Relaxed structures: Cmcm CaPtO3(110) on F-43m NbFeSb(110)

2 cells of CaPtO3(110) on 3 of NbFeSb(110), with [001] along [1-1-2]; the film is strained by −1.0% and −1.6% in the plane and +0.9% along its normal. The learned potential PET-MAD placed the film on the substrate, for up to three pairs of terminations. DFT then relaxed up to 6 Å on each side of the interface, with the rest of the substrate held and the rest of the film rigid, and the same atoms of each slab alone.

The interface (32 Ca, 33 Fe, 33 Nb, 96 O, 32 Pt and 33 Sb atoms), relaxed in r2SCAN+rVV10:
259
Lattice="4.1792 5.9102 0 -8.3583 5.9102 0 0 0 60.48" pbc="T T F"
Sb -4.182 3.039 7.111
Sb -0.003 3.039 7.111
Sb -4.182 8.949 7.111
Nb -0.002 0.054 7.403
Nb -4.181 5.965 7.403
Nb -0.002 5.965 7.403
Fe -2.087 1.48 7.464
Fe -6.266 7.39 7.464
Fe -2.087 7.39 7.464
Nb -2.089 2.962 9.305
Nb 2.09 2.962 9.305
Nb -2.089 8.872 9.305
Fe -4.179 4.489 9.371
Fe 0 4.489 9.371
Sb -6.269 5.913 9.441
Sb -2.09 5.913 9.441
Sb 2.09 5.913 9.441
Fe -4.179 10.399 9.371
Sb -4.18 2.97 11.442
Sb -0.001 2.97 11.442
Sb -4.18 8.88 11.442
Nb 0.001 0.015 11.5
Fe -2.09 1.488 11.509
Nb -4.178 5.925 11.5
Nb 0.001 5.925 11.5
Fe -6.269 7.399 11.509
Fe -2.09 7.399 11.509
Nb -2.09 2.955 13.564
Nb 2.09 2.955 13.564
Fe -4.179 4.433 13.564
Fe 0 4.433 13.564
Sb -6.269 5.91 13.564
Sb -2.09 5.91 13.564
Sb 2.09 5.91 13.564
Nb -2.09 8.865 13.564
Fe -4.179 10.343 13.564
Nb 0 0 15.654
Fe -2.09 1.478 15.654
Sb -4.179 2.955 15.654
Sb 0 2.955 15.654
Nb -4.179 5.91 15.654
Nb 0 5.91 15.654
Fe -6.269 7.388 15.654
Fe -2.09 7.388 15.654
Sb -4.179 8.865 15.654
Nb -2.09 2.955 17.743
Nb 2.09 2.955 17.743
Fe -4.179 4.433 17.743
Fe 0 4.433 17.743
Sb -6.269 5.91 17.743
Sb -2.09 5.91 17.743
Sb 2.09 5.91 17.743
Nb -2.09 8.865 17.743
Fe -4.179 10.343 17.743
Nb 0 0 19.833
Fe -2.09 1.478 19.833
Sb -4.179 2.955 19.833
Sb 0 2.955 19.833
Nb -4.179 5.91 19.833
Nb 0 5.91 19.833
Fe -6.269 7.388 19.833
Fe -2.09 7.388 19.833
Sb -4.179 8.865 19.833
Nb -2.09 2.955 21.922
Nb 2.09 2.955 21.922
Fe -4.179 4.433 21.922
Fe 0 4.433 21.922
Sb -6.269 5.91 21.922
Sb -2.09 5.91 21.922
Sb 2.09 5.91 21.922
Nb -2.09 8.865 21.922
Fe -4.179 10.343 21.922
Fe -2.078 1.473 24.035
Sb 0.012 2.956 23.982
Nb -4.162 5.911 24.023
Nb 0.02 5.912 24.029
Nb 4.153 5.898 24.009
Fe -6.273 7.381 23.999
Fe -2.112 7.376 24.034
Sb -4.178 8.865 24
Sb -0.026 8.857 24.002
Nb -2.081 2.988 26.036
Fe 0.066 4.45 26.049
Sb -6.358 5.856 26.042
Fe -4.196 4.427 26.096
Nb -6.253 8.838 26.053
Nb -2.17 8.817 26.134
Sb -2.016 5.902 26.18
Sb 2.167 5.933 26.194
Fe -4.198 10.274 26.192
Sb 0.046 2.924 27.96
Sb -0.029 8.729 27.972
Nb -4.322 5.855 28.075
Fe -6.388 7.202 28.121
Fe -2.069 1.649 28.242
Fe -2.11 7.348 28.237
Sb -4.31 8.705 28.218
Nb 0.261 5.893 28.442
Nb -8.093 5.768 28.671
O 1.425 4.755 29.526
O -4.54 4.713 29.617
O -1.026 0.903 29.706
O -2.188 7.749 30.051
O -3.377 10.652 30.307
O 0.608 7.244 30.393
Ca 1.68 2.651 30.569
Ca -2.48 5.375 30.553
Pt -5.879 5.803 30.794
Pt -1.894 2.39 30.865
Pt -3.777 8.635 30.895
Pt 0.2 5.383 30.997
O -0.224 3.44 31.295
O -4.215 6.739 31.3
Ca -0.841 8.588 31.744
Ca 3.229 5.712 31.888
O -2.89 3.701 32.08
O -7.059 6.811 32.104
O -5.33 9.3 32.137
O -1.201 6.164 32.249
O -5.46 4.853 32.857
O -2.972 8.399 32.932
O -1.316 1.783 33.075
O 1.204 5.308 33.088
Ca 0.791 2.977 33.372
Ca -3.345 5.954 33.355
O 0.019 7.971 33.742
O -4.127 10.981 33.764
Pt -2.484 3.085 34.035
Pt -6.622 6.082 34.011
Pt -4.54 9.06 34.034
Pt -0.384 6.051 34.076
O -4.954 7.128 34.312
O -0.818 4.13 34.354
Ca 2.54 6.193 34.828
Ca -1.606 9.182 34.774
O 0.578 1.407 35.175
O 2.251 3.791 35.184
O -3.637 4.374 35.164
O -1.958 6.772 35.184
O -2.074 2.421 35.922
O -6.253 5.376 35.922
O 0.414 5.946 35.922
O -3.765 8.901 35.922
Ca 0.107 3.529 36.303
Ca -4.072 6.484 36.303
O 3.446 5.603 36.783
O -0.733 8.558 36.783
Pt -3.226 3.67 37.054
Pt -7.405 6.625 37.054
Pt -1.137 6.626 37.053
Pt -5.317 9.581 37.053
O -1.539 4.693 37.325
O -5.718 7.648 37.325
Ca 1.799 6.767 37.805
Ca -2.381 9.722 37.805
O -0.198 1.965 38.183
O 1.49 4.35 38.182
O -4.377 4.92 38.183
O -2.689 7.306 38.182
O -2.846 2.967 38.944
O -7.025 5.922 38.944
O -0.358 6.492 38.944
O -4.537 9.447 38.944
Ca -0.665 4.074 39.325
Ca -4.844 7.029 39.325
O 2.674 6.149 39.805
O -1.505 9.104 39.805
Pt 0.181 1.261 40.075
Pt -3.998 4.216 40.075
Pt 2.27 4.217 40.075
Pt -1.909 7.172 40.075
O -2.311 5.239 40.347
O -6.491 8.194 40.347
Ca 1.026 7.313 40.827
Ca -3.153 10.268 40.827
O -0.97 2.511 41.205
O 0.718 4.896 41.204
O -5.149 5.466 41.205
O -3.461 7.851 41.204
O -3.618 3.513 41.966
O -7.797 6.468 41.966
O -1.13 7.038 41.966
O -5.309 9.993 41.966
Ca -1.437 4.62 42.347
Ca -5.617 7.575 42.347
O 1.902 6.695 42.827
O -2.277 9.65 42.827
Pt -0.591 1.807 43.097
Pt -4.77 4.762 43.097
Pt 1.498 4.763 43.097
Pt -2.682 7.718 43.097
O 1.096 2.83 43.369
O -3.083 5.785 43.369
Ca 0.254 7.859 43.849
Ca -3.925 10.814 43.849
O -1.742 3.057 44.227
O -0.054 5.442 44.226
O -5.921 6.012 44.227
O -4.234 8.397 44.226
O -0.211 1.103 44.987
O -4.39 4.059 44.987
O 2.277 4.629 44.987
O -1.902 7.584 44.987
Ca -2.209 5.166 45.368
Ca -6.389 8.121 45.368
O 1.13 7.241 45.849
O -3.049 10.196 45.849
Pt -1.363 2.353 46.119
Pt -5.542 5.308 46.119
Pt 0.726 5.309 46.118
Pt -3.454 8.264 46.118
O 0.324 3.376 46.391
O -3.856 6.331 46.391
Ca 3.661 5.45 46.871
Ca -0.518 8.405 46.871
O -2.514 3.603 47.249
O -0.826 5.988 47.248
O -6.693 6.558 47.249
O -5.005 8.943 47.248
O -0.983 1.649 48.009
O -5.162 4.604 48.009
O 1.505 5.175 48.009
O -2.674 8.13 48.009
Ca 1.159 2.784 48.431
Ca -3.02 5.739 48.431
O 0.36 7.783 48.853
O -3.819 10.738 48.853
Pt -2.132 2.9 49.144
Pt -0.049 5.85 49.144
Pt -6.311 5.855 49.144
Pt -4.228 8.805 49.144
O -0.461 3.93 49.514
O -4.64 6.885 49.514
Ca 2.819 6.039 49.826
Ca -1.36 8.994 49.826
O -3.313 4.115 50.207
O -1.587 6.56 50.208
O -7.492 7.07 50.207
O -5.766 9.515 50.208
O -1.809 2.275 51.057
O -5.988 5.231 51.057
O 0.648 5.754 51.057
O -3.531 8.709 51.057
Ca 0.151 3.5 51.803
O 3.63 5.471 51.798
Ca -4.028 6.455 51.803
O -0.549 8.427 51.798
Pt -3.108 3.633 52.129
Pt -1.061 6.527 52.133
Pt -7.287 6.588 52.129
Pt -5.24 9.482 52.133
O -1.54 4.695 52.614
O -5.719 7.65 52.614
Ca 2.06 6.581 52.89
Ca -2.119 9.536 52.89
O -0.048 1.624 53.318
O 1.852 4.314 53.32
O -4.227 4.579 53.318
O -2.327 7.269 53.32

The strained slab of Cmcm CaPtO3(110) alone (32 Ca, 96 O and 32 Pt atoms), relaxed in r2SCAN+rVV10:
160
Lattice="4.1792 5.9102 0 -8.3583 5.9102 0 0 0 38.4" pbc="T T F"
O -0.44 1.49 7.534
O -4.62 4.444 7.534
O 1.842 4.717 7.534
O -2.337 7.672 7.534
Ca 1.648 2.434 7.93
Ca -2.531 5.389 7.93
O 1.033 7.301 8.193
O -3.146 10.256 8.193
Pt -1.563 2.455 8.686
Pt -5.742 5.41 8.686
Pt 0.557 5.454 8.686
Pt -3.622 8.409 8.686
O 0.075 3.545 9.019
Ca 3.536 5.531 9.027
O -4.104 6.501 9.019
Ca -0.643 8.486 9.027
O -2.855 3.802 9.745
O -1.144 6.223 9.743
O -7.034 6.757 9.745
O -5.323 9.178 9.743
O -1.339 1.945 10.592
O -5.518 4.9 10.592
O 1.111 5.411 10.592
O -3.068 8.366 10.592
Ca 0.898 2.963 10.97
Ca -3.281 5.918 10.97
O -0.013 8.04 11.284
O -4.192 10.995 11.284
Pt -2.512 3.155 11.652
Pt -6.691 6.11 11.652
Pt -0.421 6.114 11.651
Pt -4.6 9.069 11.651
O -0.816 4.174 11.935
O -4.995 7.129 11.935
Ca 2.547 6.229 12.368
Ca -1.632 9.184 12.368
O 0.5 1.44 12.784
O 2.201 3.851 12.782
O -3.679 4.395 12.784
O -1.978 6.806 12.782
O -2.123 2.452 13.533
O -6.302 5.407 13.533
O 0.365 5.977 13.533
O -3.814 8.932 13.533
Ca 0.058 3.559 13.914
Ca -4.122 6.515 13.914
O 3.397 5.634 14.395
O -0.782 8.589 14.395
Pt -3.275 3.701 14.665
Pt -7.454 6.657 14.665
Pt -1.187 6.657 14.664
Pt -5.366 9.612 14.664
O -1.588 4.724 14.936
O -5.768 7.679 14.936
Ca 1.749 6.798 15.417
Ca -2.43 9.753 15.417
O -0.247 1.996 15.795
O 1.441 4.381 15.794
O -4.426 4.951 15.795
O -2.738 7.337 15.794
O -2.895 2.998 16.555
O -7.074 5.953 16.555
O -0.407 6.523 16.555
O -4.586 9.478 16.555
Ca -0.714 4.105 16.936
Ca -4.894 7.061 16.936
O 2.625 6.18 17.416
O -1.554 9.135 17.416
Pt 0.132 1.292 17.687
Pt -4.047 4.247 17.687
Pt 2.221 4.248 17.686
Pt -1.959 7.203 17.686
O -2.361 5.27 17.958
O -6.54 8.225 17.958
Ca 0.977 7.344 18.439
Ca -3.202 10.299 18.439
O -1.019 2.542 18.817
O 0.669 4.927 18.816
O -5.198 5.497 18.817
O -3.51 7.883 18.816
O -3.667 3.543 19.577
O -7.846 6.499 19.577
O -1.179 7.069 19.577
O -5.358 10.024 19.577
Ca -1.487 4.651 19.958
Ca -5.666 7.606 19.958
O 1.853 6.726 20.438
O -2.326 9.681 20.438
Pt -0.64 1.838 20.709
Pt -4.819 4.793 20.709
Pt 1.449 4.794 20.708
Pt -2.731 7.749 20.708
O 1.047 2.861 20.98
O -3.133 5.816 20.98
Ca 0.205 7.89 21.46
Ca -3.974 10.845 21.46
O -1.791 3.088 21.838
O -0.103 5.473 21.838
O -5.97 6.043 21.838
O -4.283 8.428 21.838
O -0.26 1.134 22.599
O -4.439 4.09 22.599
O 2.228 4.66 22.599
O -1.951 7.615 22.599
Ca -2.259 5.197 22.98
Ca -6.438 8.152 22.98
O 1.081 7.272 23.46
O -3.099 10.227 23.46
Pt -1.412 2.384 23.731
Pt -5.591 5.339 23.731
Pt 0.676 5.34 23.73
Pt -3.503 8.295 23.73
O 0.275 3.407 24.002
O -3.905 6.362 24.002
Ca 3.612 5.481 24.482
Ca -0.567 8.436 24.482
O -2.563 3.634 24.86
O -0.875 6.019 24.859
O -6.742 6.589 24.86
O -5.055 8.974 24.859
O -1.032 1.68 25.621
O -5.211 4.635 25.621
O 1.456 5.206 25.621
O -2.723 8.161 25.621
Ca 1.11 2.815 26.043
Ca -3.069 5.77 26.043
O 0.311 7.814 26.465
O -3.868 10.769 26.465
Pt -2.181 2.931 26.756
Pt -6.36 5.886 26.756
Pt -0.098 5.881 26.755
Pt -4.277 8.836 26.755
O -0.51 3.961 27.125
O -4.69 6.916 27.125
Ca 2.77 6.07 27.437
Ca -1.409 9.025 27.437
O 0.817 1.191 27.819
O 2.543 3.636 27.82
O -3.362 4.146 27.819
O -1.636 6.591 27.82
O -1.858 2.306 28.669
O -6.037 5.261 28.669
O 0.599 5.785 28.668
O -3.58 8.74 28.668
Ca 0.102 3.531 29.415
O 3.581 5.503 29.409
Ca -4.077 6.486 29.415
O -0.599 8.458 29.409
Pt -3.157 3.664 29.741
Pt -7.336 6.619 29.741
Pt -1.11 6.558 29.744
Pt -5.289 9.513 29.744
O -1.589 4.726 30.225
O -5.768 7.681 30.225
Ca 2.011 6.612 30.501
Ca -2.168 9.567 30.501
O -0.097 1.655 30.929
O 1.803 4.345 30.931
O -4.276 4.61 30.929
O -2.376 7.3 30.931

The interface (32 Ca, 33 Fe, 33 Nb, 96 O, 32 Pt and 33 Sb atoms), relaxed in r2SCAN+rVV10:
259
Lattice="4.1792 5.9102 0 -8.3583 5.9102 0 0 0 60.48" pbc="T T F"
Sb -4.182 3.039 6.81
Sb -0.003 3.039 6.81
Sb -4.182 8.949 6.81
Nb -0.002 0.054 7.102
Nb -4.181 5.965 7.102
Nb -0.002 5.965 7.102
Fe -2.087 1.48 7.163
Fe -6.266 7.39 7.163
Fe -2.087 7.39 7.163
Nb -2.089 2.962 9.004
Nb 2.09 2.962 9.004
Nb -2.089 8.872 9.004
Fe -4.179 4.489 9.07
Fe 0 4.489 9.07
Sb -6.269 5.913 9.139
Sb -2.09 5.913 9.139
Sb 2.09 5.913 9.139
Fe -4.179 10.399 9.07
Sb -4.18 2.97 11.141
Sb -0.001 2.97 11.141
Sb -4.18 8.88 11.141
Nb 0.001 0.015 11.199
Fe -2.09 1.488 11.207
Nb -4.178 5.925 11.199
Nb 0.001 5.925 11.199
Fe -6.269 7.399 11.207
Fe -2.09 7.399 11.207
Nb -2.09 2.955 13.263
Nb 2.09 2.955 13.263
Fe -4.179 4.433 13.263
Fe 0 4.433 13.263
Sb -6.269 5.91 13.263
Sb -2.09 5.91 13.263
Sb 2.09 5.91 13.263
Nb -2.09 8.865 13.263
Fe -4.179 10.343 13.263
Nb 0 0 15.352
Fe -2.09 1.478 15.352
Sb -4.179 2.955 15.352
Sb 0 2.955 15.352
Nb -4.179 5.91 15.352
Nb 0 5.91 15.352
Fe -6.269 7.388 15.352
Fe -2.09 7.388 15.352
Sb -4.179 8.865 15.352
Nb -2.09 2.955 17.442
Nb 2.09 2.955 17.442
Fe -4.179 4.433 17.442
Fe 0 4.433 17.442
Sb -6.269 5.91 17.442
Sb -2.09 5.91 17.442
Sb 2.09 5.91 17.442
Nb -2.09 8.865 17.442
Fe -4.179 10.343 17.442
Nb 0 0 19.531
Fe -2.09 1.478 19.531
Sb -4.179 2.955 19.531
Sb 0 2.955 19.531
Nb -4.179 5.91 19.531
Nb 0 5.91 19.531
Fe -6.269 7.388 19.531
Fe -2.09 7.388 19.531
Sb -4.179 8.865 19.531
Nb -2.09 2.955 21.621
Nb 2.09 2.955 21.621
Fe -4.179 4.433 21.621
Fe 0 4.433 21.621
Sb -6.269 5.91 21.621
Sb -2.09 5.91 21.621
Sb 2.09 5.91 21.621
Nb -2.09 8.865 21.621
Fe -4.179 10.343 21.621
Fe -2.074 1.481 23.736
Sb 0.03 2.958 23.707
Nb -8.346 5.919 23.741
Nb -4.191 5.912 23.697
Nb 0.016 5.921 23.71
Fe -6.252 7.395 23.725
Fe -2.088 7.399 23.688
Sb -4.159 8.885 23.723
Sb -0.008 8.855 23.675
Fe -4.2 4.389 25.726
Sb -2.143 5.903 25.738
Nb -2.103 2.996 25.752
Fe 0.021 4.464 25.766
Sb -6.247 5.952 25.834
Nb -2.045 8.846 25.818
Nb -6.192 8.919 25.83
Sb 2.115 5.952 25.874
Fe -4.171 10.356 25.89
Sb -0.002 2.84 27.658
Sb -4.076 2.936 27.801
Fe -1.851 7.26 27.794
Nb -0.064 5.912 27.865
Fe -6.277 7.446 27.946
Sb -4.052 8.777 27.925
Nb -0.012 0.029 28.052
Fe -2.025 1.461 28.183
Nb -4.922 5.547 28.426
O -3.156 6.021 28.558
O -0.488 4.361 29.028
O -0.766 7.882 29.613
O -4.639 11.163 29.745
O -1.884 2.04 30.051
O -5.885 4.925 30.096
Ca 1.526 4.077 30.341
Pt -5.633 6.919 30.54
Ca -2.702 6.977 30.508
Pt 0.691 6.814 30.598
Pt -3.446 9.777 30.624
Pt -1.502 3.966 30.737
O -5.127 8.789 31.049
O -0.935 5.793 31.211
Ca -0.115 0.892 31.588
Ca -4.359 3.73 31.584
O 1.916 5.739 31.861
O -2.308 8.64 31.92
O 0.456 3.113 32.07
O -3.891 6.048 32.064
O -2.123 3.909 32.659
O -6.294 6.948 32.77
O 0.286 7.591 32.767
O -3.846 10.557 32.771
Ca 2.437 3.465 33.148
Ca -1.803 6.429 33.21
O -0.99 1.418 33.551
O -5.181 4.368 33.559
Pt -0.545 3.328 33.812
Pt -4.759 6.279 33.829
Pt 1.488 6.33 33.801
Pt -2.692 9.281 33.823
O -0.157 5.257 34.114
O -4.328 8.198 34.134
Ca -3.503 3.204 34.576
Ca -7.683 6.173 34.574
O 0.983 2.673 34.984
O 2.651 5.066 34.954
O -3.189 5.599 34.982
O -1.527 8.014 34.967
O -1.383 3.475 35.709
O -5.562 6.43 35.709
O 1.105 7 35.709
O -3.074 9.956 35.709
Ca -1.076 5.893 36.089
Ca -5.255 8.848 36.089
O -0.236 0.863 36.57
O -4.415 3.818 36.57
Pt 0.169 2.795 36.84
Pt -4.011 5.75 36.84
Pt 2.257 5.75 36.84
Pt -1.922 8.706 36.84
O 0.571 4.728 37.112
O -3.609 7.683 37.112
Ca -2.767 2.654 37.592
Ca -6.947 5.609 37.592
O -2.459 5.071 37.969
O -0.771 7.456 37.97
O -6.638 8.026 37.969
O -4.95 10.411 37.97
O -0.611 2.929 38.73
O -4.79 5.884 38.73
O 1.877 6.454 38.73
O -2.302 9.409 38.73
Ca -0.303 5.346 39.111
Ca -4.483 8.302 39.111
O -3.643 3.272 39.592
O -7.822 6.227 39.592
Pt 0.941 2.249 39.861
Pt -3.238 5.204 39.861
Pt 3.029 5.205 39.862
Pt -1.15 8.16 39.862
O 1.343 4.182 40.133
O -2.837 7.137 40.133
Ca -1.995 2.108 40.614
Ca -6.174 5.063 40.614
O -1.687 4.525 40.991
O 0.001 6.91 40.992
O -5.866 7.48 40.991
O -4.178 9.865 40.992
O 0.161 2.383 41.752
O -4.018 5.338 41.752
O 2.649 5.908 41.752
O -1.53 8.864 41.752
Ca 0.469 4.801 42.133
Ca -3.711 7.756 42.133
O -2.871 2.726 42.614
O -7.05 5.681 42.614
Pt -2.466 4.658 42.883
Pt -6.646 7.614 42.883
Pt -0.378 7.614 42.884
Pt -4.557 10.569 42.884
O 2.115 3.636 43.155
O -2.064 6.591 43.155
Ca -1.223 1.562 43.636
Ca -5.402 4.517 43.636
O -0.914 3.979 44.013
O 0.773 6.364 44.014
O -5.094 6.934 44.013
O -3.406 9.319 44.014
O 0.933 1.837 44.774
O -3.246 4.792 44.774
O 3.421 5.362 44.774
O -0.758 8.318 44.774
Ca 1.241 4.255 45.155
Ca -2.938 7.21 45.155
O -2.099 2.18 45.635
O -6.278 5.135 45.635
Pt -1.694 4.112 45.905
Pt -5.873 7.067 45.905
Pt 0.394 7.068 45.906
Pt -3.785 10.023 45.906
O -1.292 6.045 46.177
O -5.471 9.001 46.177
Ca -0.451 1.016 46.657
Ca -4.63 3.971 46.657
O -0.142 3.433 47.035
O 1.545 5.818 47.035
O -4.322 6.388 47.035
O -2.634 8.773 47.035
O -2.474 4.246 47.796
O -6.653 7.202 47.796
O 0.014 7.772 47.796
O -4.165 10.727 47.796
Ca 2.004 3.68 48.195
Ca -2.175 6.635 48.195
O -1.318 1.633 48.663
O -5.497 4.588 48.663
Pt -0.9 3.561 48.909
Pt -5.079 6.516 48.909
Pt 1.156 6.535 48.919
Pt -3.023 9.49 48.919
O -0.509 5.496 49.202
O -4.688 8.451 49.202
Ca -3.845 3.425 49.723
Ca -8.024 6.38 49.723
O 2.323 5.313 50.006
O -1.856 8.268 50.006
O 0.643 2.868 50.07
O -3.536 5.824 50.07
O -1.692 3.693 50.756
O -5.871 6.649 50.756
O 0.742 7.16 50.83
O -3.437 10.115 50.83
Ca -1.336 5.994 51.297
Ca -5.516 8.949 51.297
O -0.569 0.908 51.779
O -4.748 3.863 51.779
Pt 1.89 5.704 51.916
Pt -2.289 8.659 51.916
Pt -0.362 2.87 51.979
Pt -4.541 5.825 51.979
O 0.219 4.757 52.359
O -3.96 7.712 52.359
Ca -3.409 2.467 52.958
Ca -7.589 5.422 52.958
O 2.888 4.535 53.056
O -1.291 7.49 53.056
O -1.247 2.668 53.625
O -5.426 5.623 53.625

The strained slab of Cmcm CaPtO3(110) alone (32 Ca, 96 O and 32 Pt atoms), relaxed in r2SCAN+rVV10:
160
Lattice="4.1792 5.9102 0 -8.3583 5.9102 0 0 0 38.4" pbc="T T F"
O -0.014 4.253 6.996
O -4.193 7.208 6.996
Ca 2.136 4.539 7.623
Ca -2.043 7.495 7.623
O 0.019 8.394 7.583
O -4.16 11.349 7.583
O -1.501 2.214 8.262
O -5.68 5.169 8.262
Pt -0.945 4.114 8.611
Pt -5.125 7.069 8.611
Pt 1.007 7.194 8.685
Pt -3.172 10.149 8.685
O -0.726 6.088 8.804
O -4.905 9.043 8.804
Ca 0.083 1.021 9.313
Ca -4.096 3.976 9.313
O 0.388 3.324 9.847
O 2.129 5.741 9.754
O -3.792 6.279 9.847
O -2.05 8.697 9.754
O -1.966 4.132 10.518
O -6.145 7.087 10.518
O 0.537 7.601 10.591
O -3.642 10.556 10.591
Ca 2.533 3.592 10.85
Ca -1.646 6.547 10.85
O -0.802 1.513 11.373
O -4.981 4.468 11.373
Pt -0.417 3.451 11.671
Pt -4.596 6.406 11.671
Pt 1.704 6.386 11.663
Pt -2.475 9.341 11.663
O -0.008 5.384 11.915
O -4.187 8.339 11.915
Ca -3.324 3.328 12.392
Ca -7.503 6.284 12.392
O 1.154 2.772 12.789
O 2.862 5.148 12.784
O -3.025 5.727 12.789
O -1.318 8.104 12.784
O -1.192 3.58 13.534
O -5.371 6.535 13.534
O 1.296 7.105 13.534
O -2.883 10.061 13.534
Ca -0.884 5.998 13.915
Ca -5.064 8.953 13.915
O -0.044 0.968 14.396
O -4.224 3.923 14.396
Pt 0.36 2.9 14.665
Pt -3.819 5.855 14.665
Pt 2.448 5.856 14.666
Pt -1.731 8.811 14.666
O 0.762 4.833 14.937
O -3.417 7.788 14.937
Ca -2.576 2.759 15.418
Ca -6.755 5.714 15.418
O -2.268 5.176 15.795
O -0.58 7.561 15.796
O -6.447 8.131 15.795
O -4.759 10.516 15.796
O -0.42 3.034 16.556
O -4.599 5.989 16.556
O 2.068 6.559 16.556
O -2.111 9.515 16.556
Ca -0.112 5.452 16.937
Ca -4.292 8.407 16.937
O -3.451 3.377 17.417
O -7.631 6.332 17.417
Pt 1.132 2.354 17.687
Pt -3.047 5.309 17.687
Pt 3.22 5.31 17.688
Pt -0.959 8.265 17.688
O 1.534 4.287 17.959
O -2.645 7.242 17.959
Ca -1.804 2.213 18.439
Ca -5.983 5.168 18.439
O -1.495 4.63 18.817
O 0.192 7.015 18.817
O -5.675 7.585 18.817
O -3.987 9.97 18.817
O 0.352 2.488 19.578
O -3.827 5.443 19.578
O 2.84 6.013 19.578
O -1.339 8.969 19.578
Ca 0.66 4.906 19.959
Ca -3.519 7.861 19.959
O -2.679 2.831 20.439
O -6.859 5.786 20.439
Pt -2.275 4.763 20.709
Pt -6.454 7.719 20.709
Pt -0.187 7.719 20.71
Pt -4.366 10.674 20.71
O 2.306 3.741 20.981
O -1.873 6.697 20.981
Ca -1.032 1.667 21.461
Ca -5.211 4.622 21.461
O -0.723 4.084 21.838
O 0.964 6.469 21.839
O -4.902 7.039 21.838
O -3.215 9.425 21.839
O 1.125 1.942 22.6
O -3.055 4.897 22.6
O 3.612 5.468 22.6
O -0.567 8.423 22.6
Ca 1.432 4.36 22.981
Ca -2.747 7.315 22.981
O -1.907 2.285 23.461
O -6.087 5.24 23.461
Pt -1.503 4.218 23.731
Pt -5.682 7.173 23.731
Pt 0.585 7.173 23.731
Pt -3.594 10.128 23.731
O -1.101 6.151 24.003
O -5.28 9.106 24.003
Ca -0.26 1.121 24.483
Ca -4.439 4.076 24.483
O 0.049 3.538 24.86
O 1.737 5.923 24.861
O -4.13 6.493 24.86
O -2.443 8.879 24.861
O -2.283 4.351 25.622
O -6.462 7.307 25.622
O 0.205 7.877 25.622
O -3.974 10.832 25.622
Ca 2.195 3.785 26.021
Ca -1.984 6.74 26.021
O -1.127 1.738 26.489
O -5.306 4.694 26.489
Pt -0.709 3.666 26.735
Pt -4.888 6.622 26.735
Pt 1.347 6.64 26.745
Pt -2.832 9.595 26.745
O -0.318 5.601 27.028
O -4.497 8.556 27.028
Ca -3.654 3.53 27.548
Ca -7.833 6.485 27.548
O 2.514 5.418 27.832
O -1.665 8.373 27.832
O 0.834 2.974 27.895
O -3.345 5.929 27.895
O -1.5 3.799 28.582
O -5.679 6.754 28.582
O 0.933 7.265 28.656
O -3.246 10.22 28.656
Ca -1.145 6.099 29.122
Ca -5.324 9.054 29.122
O -0.377 1.013 29.605
O -4.557 3.968 29.605
Pt 2.082 5.809 29.742
Pt -2.098 8.764 29.742
Pt -0.171 2.975 29.805
Pt -4.35 5.93 29.805
O 0.41 4.862 30.184
O -3.769 7.817 30.184
Ca -3.218 2.572 30.783
Ca -7.397 5.527 30.783
O 3.079 4.64 30.881
O -1.1 7.595 30.881
O -1.056 2.773 31.45
O -5.235 5.728 31.45
